Relaxed structures from a DFT study of these cases:
- an N vacancy with added 2 H near the interface of SiO2 on GaN(1-100)
- an N vacancy near the interface of SiO2 on GaN(1-100)

They can include metastable forms and reference structures, such as a clean host or a free molecule. Learned potentials proposed many of the starting structures, and made any amorphous part.

A periodic cell (Ga80H4N79O70Si35, charge +2, net moment 1 μB), relaxed in r2SCAN:
268
Lattice="12.7344 0 0 0 10.3688 0 -0.7418 0.9081 25.2844" pbc="T T T"
N 10.883 4.685 0.429
Ga 10.906 2.712 0.584
N 4.565 4.836 0.61
Ga 10.934 7.919 0.633
Ga 1.396 8.034 0.601
N 10.854 9.873 0.637
N 1.466 10.022 0.59
Ga 1.404 2.786 0.667
N 7.701 4.606 0.693
N 1.392 4.739 0.66
Ga 7.741 8.008 0.677
Ga 4.593 2.878 0.784
Ga 4.55 8.057 0.79
N 4.623 10.01 0.816
Ga 7.733 2.692 0.932
N 7.7 9.976 0.891
Ga 12.523 0.228 1.477
Ga 9.329 5.354 1.539
Ga 12.479 5.414 1.459
N 12.515 2.178 1.567
Ga 6.161 5.423 1.635
Ga 2.965 5.474 1.579
N 9.343 7.302 1.619
N 12.548 7.366 1.58
Ga 9.349 0.201 1.707
Ga 2.988 0.278 1.676
N 9.406 2.145 1.72
N 2.982 2.228 1.673
N 2.923 7.415 1.669
N 6.16 7.365 1.673
Ga 6.151 0.261 1.82
N 6.112 2.2 1.822
N 12.51 4.782 3.347
Ga 12.517 2.819 3.398
N 2.976 4.808 3.429
N 9.351 4.77 3.418
Ga 9.356 7.968 3.447
Ga 12.535 8.005 3.406
N 12.533 9.968 3.368
Ga 9.379 2.818 3.507
Ga 2.973 2.853 3.486
N 6.156 4.8 3.486
Ga 2.947 8.024 3.488
Ga 6.165 7.999 3.501
N 9.358 9.925 3.52
N 2.973 9.981 3.494
Ga 6.155 2.851 3.59
N 6.156 9.947 3.603
Ga 1.357 5.429 4.321
Ga 10.951 5.419 4.329
Ga 7.777 0.23 4.434
Ga 10.97 0.224 4.36
Ga 1.358 0.251 4.35
Ga 4.548 0.25 4.438
N 1.363 2.206 4.376
N 7.781 2.188 4.444
N 10.969 2.18 4.409
Ga 4.553 5.444 4.383
Ga 7.773 5.422 4.373
N 1.359 7.38 4.408
N 4.548 7.388 4.418
N 7.768 7.366 4.412
N 10.963 7.368 4.384
N 4.544 2.203 4.452
Ga 1.374 2.843 6.2
Ga 10.953 2.837 6.221
N 1.373 4.798 6.192
N 4.573 4.803 6.236
N 7.774 4.793 6.23
N 10.949 4.793 6.199
Ga 1.379 8.026 6.227
Ga 4.564 8.026 6.242
Ga 7.765 8.019 6.231
Ga 10.964 8.017 6.21
N 1.377 9.98 6.209
N 10.96 9.97 6.221
Ga 4.567 2.849 6.255
Ga 7.778 2.839 6.255
N 4.559 9.975 6.27
N 7.771 9.969 6.274
N 2.962 2.206 7.142
Ga -0.206 5.436 7.127
Ga 2.964 5.439 7.114
Ga 6.179 5.438 7.133
Ga 9.368 5.429 7.134
N 9.374 7.382 7.149
Ga -0.196 10.618 7.132
Ga 2.961 10.623 7.134
Ga 6.163 10.62 7.145
Ga 9.373 10.621 7.136
N -0.204 2.203 7.161
N 6.176 2.207 7.165
N 9.371 2.206 7.187
N -0.191 7.389 7.204
N 2.965 7.391 7.185
N 6.163 7.389 7.169
Ga 2.987 2.852 8.948
Ga 9.359 8.044 8.946
Ga -0.204 2.856 8.968
Ga 6.186 2.861 8.978
Ga 9.357 2.857 9.009
N -0.208 4.813 8.999
N 2.974 4.809 8.968
N 6.194 4.814 8.992
N 9.372 4.806 9.001
Ga -0.169 8.039 9.029
Ga 2.998 8.045 9.004
Ga 6.165 8.038 8.988
N -0.195 9.982 8.992
N 2.972 9.985 8.983
N 6.162 9.985 8.987
N 9.366 9.995 8.994
N 1.392 2.194 9.859
N 4.586 2.208 9.867
Ga 7.787 5.432 9.925
Ga 10.941 5.426 9.94
Ga 1.393 5.456 9.881
Ga 4.581 5.457 9.857
N 7.788 7.389 9.884
N 10.957 7.385 9.943
Ga 1.397 10.606 9.897
Ga 4.566 10.622 9.889
Ga 7.748 10.653 9.867
Ga 10.958 10.651 9.875
N 7.763 2.238 9.96
N 10.954 2.232 9.958
N 1.427 7.405 10.047
N 4.567 7.41 9.972
Ga 1.427 2.848 11.634
Ga 4.592 2.872 11.658
N 1.401 4.832 11.711
N 4.59 4.83 11.671
Ga 7.77 8.073 11.657
Ga 10.809 8.103 11.675
N 4.541 9.99 11.722
N 7.734 10.012 11.685
N 10.947 10.001 11.732
Ga 7.738 2.879 11.804
Ga 10.969 2.851 11.792
N 7.818 4.824 11.802
N 10.915 4.831 11.83
Ga 4.616 8.06 11.811
N 1.408 9.949 11.754
Ga 1.602 8.056 11.883
N 2.996 2.254 12.543
N -0.115 2.13 12.631
Ga 3.026 5.421 12.645
Ga 6.169 5.411 12.647
N 6.258 7.371 12.62
Ga 9.308 10.652 12.598
N 6.129 2.184 12.726
N 9.362 2.203 12.668
Ga -0.171 5.242 12.722
N 9.358 7.477 12.745
Ga -0.182 10.535 12.652
Ga 6.139 10.595 12.665
Ga 3.002 10.651 12.736
Ga 9.339 5.469 12.854
N 3.086 7.382 13.086
H 9.372 2.464 13.658
Si 2.966 2.903 14.187
O 2.918 4.49 14.164
O 6.031 4.466 14.185
O -0.205 9.339 14.154
O 6.037 9.586 14.186
O 9.19 9.862 14.21
H 2.85 10.297 14.202
Si 0.11 2.711 14.281
Si 5.829 2.89 14.338
O -0.21 4.287 14.27
Si 6.307 8.015 14.264
Si 9.137 8.275 14.326
O 9.362 5.244 14.654
O 1.593 2.333 14.83
O 4.347 2.397 14.836
O 5.157 7.088 14.925
Si 3.583 7.496 14.904
O 7.757 7.695 14.929
O 11.84 1.739 15.085
Si 11.933 8.326 15.165
O 10.418 7.911 15.271
O 6.791 2.244 15.424
O 3.652 8.938 15.67
O 2.778 6.484 15.871
O 0.009 7.272 15.998
O 10.166 3.305 16.163
Si 9.33 4.69 16.171
Si 11.25 2.2 16.524
O 7.875 4.221 16.68
Si 7.238 2.756 16.899
O 10.65 0.88 17.225
O 8.118 1.484 17.306
O 9.89 5.685 17.319
Si 3.894 9.192 17.28
O -0.308 2.866 17.385
Si 2.838 6.406 17.517
O 0.393 9.118 17.58
O 2.772 10.315 17.619
Si 0.127 7.512 17.651
O 6.15 2.986 18.05
O 3.647 7.732 17.956
O 5.287 9.656 17.968
O 3.503 5.085 18.148
O 1.317 6.538 18.084
Si 9.346 1.023 18.197
O 11.518 7.272 18.459
Si 1.426 10.029 18.465
Si 10.145 6.438 18.733
Si 0.357 2.571 18.832
O 9.058 9.979 18.841
O 0.726 1.007 18.922
O 1.636 3.493 18.917
O 8.924 7.43 19.098
O 9.626 2.249 19.214
Si 3.082 4.01 19.317
O 4.081 2.757 19.442
Si 5.678 2.542 19.529
Si 5.637 9.837 19.579
O 1.81 9.064 19.671
O 6.054 1.007 19.817
Si 8.553 8.822 19.839
O 12.07 2.929 20.012
O 10.415 5.501 20.025
O 6.935 8.941 20.005
Si 10.642 2.341 20.481
O 4.305 9.551 20.48
O 6.354 3.392 20.734
O 3.03 4.681 20.776
O 3.275 7.222 20.834
Si 2.907 8.775 20.819
O 10.851 0.819 20.933
O 8.125 5.286 21.19
O 5.42 5.784 21.186
O 9.424 8.982 21.214
Si 9.71 4.979 21.399
O 9.992 3.383 21.521
Si 6.633 4.762 21.547
Si 3.822 5.879 21.492
O 12.063 8.933 21.777
Si 10.698 9.829 21.799
O 2.064 9.124 22.137
O 10.33 5.661 22.758
Si 0.583 9.261 22.792
O 3.445 5.819 23.076
O 0.312 10.851 23.103
O 6.622 4.666 23.169
O 10.521 10.377 23.303
O 2.631 0.882 23.829
O 8.216 11.031 23.808
O 8.257 6.569 23.931
O 5.433 11.073 23.875
Si 9.861 6.427 24.117
O 5.614 6.826 24.118
Si 1.095 1.276 24.244
Si 6.872 5.844 24.244
O 0.552 8.404 24.156
Si 9.751 1.013 24.272
Si 4.021 6.629 24.344
O 10.111 2.575 24.357
O 0.784 2.839 24.352
O 10.432 7.89 24.358
Si 6.868 1.167 24.53
Si 4.033 1.299 24.485
O 4.08 2.895 24.529
O 3.461 8.11 24.507
H 7.06 8.711 24.456
O 6.979 2.739 24.652
H 0.681 5.99 24.979

A periodic cell (Ga80H4N79O70Si35, charge +3), relaxed in r2SCAN:
268
Lattice="12.7344 0 0 0 10.3688 0 -0.7418 0.9081 25.2844" pbc="T T T"
N 10.864 4.719 0.506
Ga 10.888 2.749 0.619
Ga 1.389 2.799 0.623
N 1.374 4.756 0.636
N 4.564 4.848 0.591
Ga 1.385 8.048 0.602
Ga 10.924 7.95 0.624
N 1.454 10.03 0.574
N 7.7 4.641 0.713
Ga 7.734 8.029 0.666
Ga 4.537 8.068 0.745
N 10.838 9.908 0.651
Ga 4.583 2.893 0.753
N 4.612 10.023 0.794
Ga 7.72 2.719 0.919
N 7.689 9.99 0.891
Ga 12.516 0.254 1.465
Ga 12.478 5.445 1.466
Ga 2.957 5.492 1.539
Ga 2.978 0.299 1.647
N 2.967 2.249 1.642
N 12.511 2.203 1.559
Ga 6.145 5.449 1.621
Ga 9.312 5.393 1.568
N 9.334 7.336 1.617
N 2.921 7.431 1.647
N 6.145 7.389 1.648
N 12.537 7.396 1.578
Ga 9.329 0.231 1.709
N 9.381 2.173 1.731
Ga 6.134 0.284 1.799
N 6.096 2.223 1.804
N 12.503 4.814 3.346
Ga 2.958 2.883 3.45
Ga 12.509 2.853 3.383
N 2.963 4.836 3.396
N 9.332 4.804 3.434
Ga 9.341 8.009 3.434
Ga 12.524 8.044 3.392
N 12.522 10.005 3.363
Ga 9.355 2.853 3.506
N 6.137 4.83 3.471
Ga 6.147 8.034 3.469
Ga 2.94 8.057 3.454
N 2.961 10.013 3.474
N 9.339 9.962 3.525
Ga 6.133 2.883 3.566
N 6.138 9.98 3.589
Ga 1.352 0.29 4.327
Ga 10.956 0.266 4.342
Ga 1.355 5.469 4.288
Ga 4.532 5.48 4.345
Ga 10.94 5.46 4.307
Ga 4.532 0.287 4.416
Ga 7.752 0.267 4.42
N 1.355 2.242 4.36
N 4.523 2.238 4.435
N 7.754 2.223 4.436
N 10.956 2.219 4.396
Ga 7.745 5.462 4.351
N 1.355 7.419 4.382
N 4.535 7.423 4.392
N 7.746 7.405 4.391
N 10.95 7.408 4.366
Ga 1.365 2.891 6.172
Ga 4.543 2.892 6.23
Ga 7.744 2.882 6.234
Ga 10.934 2.885 6.196
N 1.372 4.844 6.162
N 4.548 4.842 6.201
N 7.741 4.834 6.208
N 10.934 4.839 6.18
Ga 1.379 8.077 6.189
Ga 4.547 8.073 6.204
Ga 7.742 8.065 6.201
Ga 10.95 8.068 6.178
N 1.372 10.031 6.198
N 10.944 10.02 6.214
N 4.545 10.021 6.26
N 7.744 10.013 6.268
Ga -0.205 0.307 7.098
Ga 2.953 0.307 7.119
Ga 6.142 0.297 7.139
Ga 9.349 0.3 7.106
N 2.943 2.257 7.14
N 12.517 2.257 7.137
Ga -0.208 5.496 7.06
Ga 2.957 5.495 7.076
Ga 6.142 5.487 7.083
Ga 9.339 5.486 7.068
N 6.138 7.436 7.139
N 9.354 7.433 7.109
N 6.146 2.25 7.16
N 9.345 2.252 7.162
N -0.194 7.444 7.155
N 2.959 7.446 7.161
Ga -0.221 2.923 8.927
Ga 2.967 2.913 8.935
N -0.2 4.878 8.939
N 2.968 4.868 8.939
N 6.138 4.851 8.943
N 9.332 4.86 8.946
Ga 6.13 8.094 8.948
Ga 9.349 8.098 8.902
Ga 6.143 2.899 8.965
Ga 9.312 2.908 8.966
Ga -0.161 8.111 8.962
Ga 2.991 8.107 8.977
N 6.143 10.041 9.001
N 9.339 10.048 8.98
N -0.199 10.059 8.975
N 2.973 10.053 8.987
Ga 4.561 5.521 9.836
Ga 7.716 5.488 9.803
Ga 10.934 5.531 9.757
Ga 1.4 5.567 9.798
N 7.757 7.437 9.814
Ga 10.928 10.711 9.814
N 1.354 2.272 9.866
N 4.55 2.263 9.889
N 10.923 2.291 9.91
N 10.956 7.473 9.854
Ga 1.4 10.686 9.858
Ga 4.555 10.677 9.915
Ga 7.736 10.706 9.868
N 7.729 2.285 9.95
N 1.433 7.511 10
N 4.553 7.473 9.965
Ga 1.406 3.011 11.602
N 1.393 4.949 11.646
Ga 7.731 8.153 11.568
Ga 10.995 8.163 11.632
Ga 4.542 2.922 11.678
Ga 10.852 2.95 11.699
N 7.73 4.817 11.712
N 4.57 4.88 11.657
N 10.906 4.897 11.681
N 7.745 10.079 11.712
N 10.977 10.098 11.721
Ga 7.67 2.86 11.805
Ga 4.586 8.115 11.817
N 1.385 10.08 11.785
N 4.519 10.056 11.773
Ga 1.5 8.141 11.879
Ga 9.291 5.626 12.289
Ga -0.191 0.51 12.382
Ga -0.195 5.561 12.417
O -0.176 7.424 12.466
N 9.355 7.505 12.47
N 2.909 2.356 12.569
Ga 6.129 5.452 12.647
Ga 3.014 5.563 12.572
N 6.266 7.404 12.572
N 9.32 2.218 12.669
N -0.225 2.439 12.651
Ga 6.133 10.614 12.713
Ga 9.332 10.63 12.67
N 6.064 2.208 12.771
Ga 2.98 10.745 12.783
N 3.087 7.48 13.064
H 9.358 2.538 13.64
O 2.876 4.667 14.104
Si 2.858 3.087 14.171
O 6.098 4.479 14.189
O -0.418 4.812 14.234
Si 6.427 7.981 14.233
Si 9.365 8.049 14.151
O 6.239 9.569 14.217
O 9.546 9.634 14.189
Si -0.099 3.07 14.288
H 2.793 10.425 14.262
Si 5.749 2.93 14.386
O 10.739 7.282 14.607
O 1.382 2.723 14.798
O 7.933 7.54 14.76
O 4.214 2.561 14.852
O 5.222 7.091 14.88
Si 3.633 7.51 14.894
O 11.488 2.317 15.119
Si 11.352 5.922 15.229
O 10.043 5.002 15.361
O 6.583 2.172 15.512
O 3.746 8.939 15.665
O 2.761 6.523 15.845
O -0.451 6.38 16.402
O 8.067 3.92 16.568
Si 11.397 2.156 16.764
Si 9.5 4.519 16.838
Si 7.275 2.554 16.92
O 8.187 1.266 17.176
O 10.708 0.802 17.286
O 0.168 2.332 17.255
O 10.551 3.409 17.293
Si 3.9 9.103 17.301
Si 2.824 6.326 17.498
O 0.395 8.801 17.467
O 2.692 10.13 17.635
Si 0.011 7.242 17.735
O 9.575 5.749 17.829
O 3.714 7.608 17.928
O 3.436 4.935 18.048
O 5.264 9.622 18.004
O 1.333 6.406 18.125
Si 9.338 0.827 18.204
O 6.417 2.937 18.202
Si 1.358 9.708 18.451
O 11.516 7.225 18.757
O 9.023 9.757 18.799
Si 0.505 2.232 18.853
O 1.737 3.185 19.101
O 0.717 11.024 19.103
Si 10.159 6.446 19.175
O 9.446 1.968 19.35
Si 3.136 3.915 19.308
O 4.229 2.749 19.419
Si 5.796 2.48 19.627
O 1.792 8.722 19.625
Si 5.584 9.797 19.622
O 11.979 2.765 19.694
O 8.941 7.353 19.656
O 6.098 0.93 19.859
Si 8.482 8.842 20.03
O 6.857 8.891 20.095
O 10.582 5.414 20.323
Si 10.659 2.181 20.424
O 4.199 9.592 20.455
O 3.099 4.676 20.72
Si 2.889 8.677 20.81
O 6.416 3.242 20.906
O 3.478 7.205 20.892
O 11.05 11.079 20.901
O 5.53 5.663 21.17
O 8.239 5.054 21.333
O 9.286 9.219 21.389
Si 3.937 5.81 21.488
O 10.155 3.196 21.568
Si 6.706 4.646 21.648
Si 9.817 4.78 21.601
O 11.982 8.831 21.874
Si 10.707 9.847 21.879
O 2.007 9.031 22.095
Si 0.559 9.188 22.805
O 10.379 5.468 22.97
O 3.533 5.749 23.065
O 0.334 10.79 23.083
O 6.604 4.673 23.261
O 10.579 10.485 23.348
O 2.631 0.875 23.803
O 8.221 11.044 23.812
O 8.276 6.58 23.93
O 5.432 11.075 23.863
O 5.63 6.878 24.127
Si 1.089 1.255 24.215
Si 9.868 6.411 24.191
O 0.562 8.357 24.182
Si 9.736 1.072 24.296
O 0.759 2.817 24.321
Si 6.881 5.89 24.273
Si 4.036 6.628 24.32
O 10.057 2.64 24.386
O 10.437 7.889 24.363
H 7.088 8.74 24.446
Si 6.864 1.169 24.526
Si 4.027 1.306 24.461
O 4.069 2.901 24.503
O 3.442 8.097 24.472
O 6.974 2.738 24.658
H 0.648 6.029 24.962

A periodic cell (Ga80H4N79O70Si35, charge +3), relaxed in r2SCAN:
268
Lattice="12.7344 0 0 0 10.3688 0 -0.7418 0.9081 25.2844" pbc="T T T"
N 10.887 4.706 0.48
Ga 10.897 2.73 0.605
N 4.569 4.823 0.595
Ga 1.39 8.036 0.584
N 10.848 9.891 0.64
N 1.454 10.024 0.588
Ga 1.397 2.789 0.666
N 7.715 4.609 0.711
N 1.383 4.743 0.663
Ga 10.93 7.941 0.654
Ga 7.739 8.005 0.688
Ga 4.588 2.869 0.778
Ga 4.546 8.041 0.766
N 4.616 9.998 0.819
Ga 7.726 2.692 0.935
N 7.695 9.968 0.905
Ga 12.516 0.235 1.476
Ga 12.482 5.427 1.48
N 12.509 2.184 1.575
Ga 6.158 5.418 1.628
Ga 9.328 5.364 1.565
Ga 2.968 5.473 1.56
N 9.342 7.311 1.639
N 12.55 7.378 1.593
Ga 9.34 0.207 1.712
Ga 2.979 0.273 1.669
N 2.975 2.225 1.672
N 9.396 2.15 1.734
N 2.918 7.412 1.658
N 6.152 7.359 1.674
Ga 6.142 0.257 1.82
N 6.104 2.196 1.826
Ga 12.505 2.825 3.402
N 2.964 4.811 3.424
N 9.339 4.774 3.442
N 12.5 4.787 3.365
Ga 12.526 8.013 3.414
N 12.518 9.975 3.377
Ga 9.363 2.822 3.515
Ga 2.96 2.855 3.478
N 6.144 4.801 3.489
Ga 2.935 8.024 3.475
Ga 6.154 7.998 3.498
Ga 9.345 7.976 3.46
N 9.345 9.93 3.531
N 2.956 9.981 3.494
Ga 6.141 2.852 3.587
N 6.143 9.946 3.609
Ga 1.344 0.256 4.346
Ga 1.349 5.435 4.319
Ga 10.939 5.425 4.338
Ga 7.762 0.232 4.435
Ga 10.955 0.23 4.363
Ga 4.532 0.252 4.428
N 1.351 2.21 4.381
N 10.956 2.185 4.419
Ga 4.539 5.445 4.373
Ga 7.756 5.426 4.377
N 1.349 7.385 4.417
N 4.534 7.389 4.415
N 7.757 7.37 4.428
N 10.953 7.374 4.405
N 4.528 2.204 4.453
N 7.765 2.189 4.453
Ga 10.929 2.842 6.222
Ga 1.353 2.85 6.196
Ga 4.546 2.855 6.247
N 1.352 4.805 6.199
N 4.55 4.807 6.239
N 7.751 4.796 6.242
N 10.927 4.798 6.216
Ga 1.354 8.033 6.229
Ga 4.546 8.03 6.229
Ga 7.752 8.022 6.243
Ga 10.943 8.022 6.226
N 1.352 9.986 6.22
N 10.936 9.973 6.236
Ga 7.755 2.843 6.253
N 4.537 9.978 6.269
N 7.751 9.971 6.284
Ga 2.942 0.265 7.118
Ga 6.139 0.257 7.136
Ga 12.511 0.257 7.13
N 2.941 2.214 7.144
Ga 2.944 5.445 7.108
Ga 6.153 5.443 7.128
Ga 9.344 5.436 7.135
Ga 12.508 5.445 7.124
Ga 9.349 10.621 7.139
N 6.152 2.212 7.168
N 9.346 2.206 7.195
N 12.509 2.208 7.166
N -0.213 7.398 7.237
N 2.944 7.397 7.182
N 6.141 7.392 7.17
N 9.361 7.388 7.19
Ga 2.966 2.87 8.937
Ga -0.241 2.862 8.962
Ga 6.155 2.866 8.971
Ga 9.319 2.857 9.004
N -0.236 4.82 9.006
N 2.943 4.825 8.975
N 6.157 4.818 9.001
N 9.339 4.81 9.014
Ga 6.14 8.045 8.976
Ga 9.345 8.036 8.997
Ga 2.982 8.056 8.98
N -0.229 9.993 9.018
N 2.949 9.995 8.981
N 6.13 9.991 8.982
N 9.33 9.986 9.015
Ga -0.211 8.05 9.058
Ga 1.384 10.643 9.849
N 1.363 2.219 9.858
N 4.557 2.221 9.869
Ga 7.744 5.437 9.911
Ga 10.917 5.441 9.918
Ga 1.364 5.475 9.876
Ga 4.548 5.468 9.861
N 7.75 7.387 9.899
Ga 4.544 10.638 9.883
Ga 10.905 10.63 9.876
Ga 7.705 10.662 9.862
N 7.727 2.247 9.969
N 10.916 2.21 9.956
N 4.538 7.421 9.965
N 1.4 7.43 10.06
N 10.95 7.397 10.06
Ga 1.409 2.925 11.611
Ga 4.563 2.883 11.656
N 4.543 4.84 11.681
N 1.339 4.894 11.718
Ga 7.696 8.089 11.661
N 4.502 10.004 11.716
N 7.684 10.022 11.674
Ga 7.683 2.863 11.816
Ga 10.879 2.877 11.755
N 7.763 4.817 11.831
N 10.862 4.815 11.806
Ga 1.716 8.122 11.813
Ga 4.599 8.074 11.793
N 1.384 9.979 11.766
N 10.918 9.951 11.828
Ga 10.818 8.025 11.866
Ga -0.21 10.711 12.383
N 2.956 2.283 12.521
N -0.174 2.213 12.579
N 6.195 7.366 12.627
Ga 9.244 10.65 12.617
N 6.084 2.183 12.749
N 9.316 2.198 12.668
Ga -0.235 5.239 12.734
Ga 2.977 5.437 12.653
Ga 6.102 5.415 12.675
Ga 9.309 5.55 12.673
Ga 6.101 10.593 12.683
N 9.217 7.496 12.783
Ga 2.998 10.698 12.751
N 3.032 7.408 13.049
O 11.951 6.983 13.376
H 9.334 2.437 13.662
Si 2.91 2.909 14.175
O 2.861 4.495 14.166
O 6.003 4.456 14.209
O 5.946 9.564 14.184
O 8.917 9.924 14.22
H 2.813 10.302 14.199
Si 0.057 2.703 14.261
O -0.196 4.281 14.273
Si 6.207 7.993 14.28
Si 5.768 2.884 14.369
Si 8.994 8.348 14.383
O 1.538 2.276 14.754
O 4.28 2.39 14.827
O 10.194 5.518 14.913
Si 11.281 6.809 14.938
O 5.04 7.053 14.896
Si 3.482 7.533 14.877
O 7.648 7.656 14.964
O 11.734 1.784 15.068
O 10.338 8.073 15.213
O 6.679 2.22 15.485
O 3.611 8.963 15.636
O 2.562 6.555 15.76
O 8.298 4.075 16.106
O -0.366 6.8 16.074
Si 9.736 4.722 16.367
Si 11.565 2.147 16.66
Si 7.52 2.778 16.741
O 10.755 3.539 16.671
O 8.464 1.52 17.011
O 0.281 2.468 17.258
Si 3.86 9.133 17.264
O 10.888 0.927 17.445
Si 2.672 6.377 17.408
O 0.47 8.982 17.426
O 9.74 5.772 17.554
Si -0.019 7.444 17.556
O 2.756 10.248 17.661
O 3.598 7.631 17.847
O 3.303 4.99 17.905
O 5.273 9.57 17.92
O 1.184 6.481 18.031
O 6.756 3.212 18.08
Si 9.437 1.03 18.186
O 11.443 7.427 18.518
Si 1.416 9.82 18.468
O 8.981 9.991 18.751
Si 0.578 2.316 18.857
Si 10.134 6.57 18.923
O 0.737 0.736 19.133
O 4.455 3.03 19.21
O 1.885 3.136 19.182
Si 3.206 4.023 19.222
O 9.511 2.216 19.286
O 8.866 7.478 19.288
Si 5.998 2.669 19.425
O 6.153 1.077 19.541
Si 5.617 9.925 19.503
O 1.864 8.796 19.612
O 12.056 2.891 19.681
Si 8.498 8.935 19.881
O 6.882 9.042 20.044
O 10.55 5.632 20.161
Si 10.707 2.351 20.393
O 4.249 9.766 20.387
O 3.152 4.851 20.596
O 6.585 3.325 20.783
Si 2.968 8.815 20.798
O 10.986 0.856 20.884
O 3.622 7.374 20.961
O 5.58 5.709 21.166
O 9.388 9.168 21.223
O 8.277 5.252 21.269
O 10.224 3.41 21.5
Si 9.861 4.989 21.484
Si 3.992 5.912 21.459
Si 6.787 4.714 21.589
O 12.045 8.945 21.784
Si 10.73 9.91 21.788
O 2.056 9.172 22.07
Si 0.592 9.276 22.765
O 10.43 5.635 22.873
O 3.547 5.763 23.026
O 0.317 10.862 23.09
O 6.711 4.653 23.208
O 10.542 10.467 23.285
O 2.626 0.869 23.838
O 8.212 11.028 23.821
O 5.427 11.049 23.883
O 8.297 6.59 23.958
O 5.645 6.818 24.122
O 0.587 8.419 24.133
Si 1.091 1.278 24.241
Si 9.896 6.447 24.173
Si 9.739 1.046 24.276
Si 6.915 5.854 24.263
Si 4.048 6.6 24.314
O 10.067 2.615 24.373
O 0.781 2.841 24.354
O 10.459 7.918 24.387
Si 6.859 1.15 24.54
Si 4.029 1.286 24.487
O 4.076 2.881 24.528
O 3.468 8.074 24.487
H 7.068 8.71 24.468
O 6.951 2.721 24.67
H 0.66 5.993 24.981
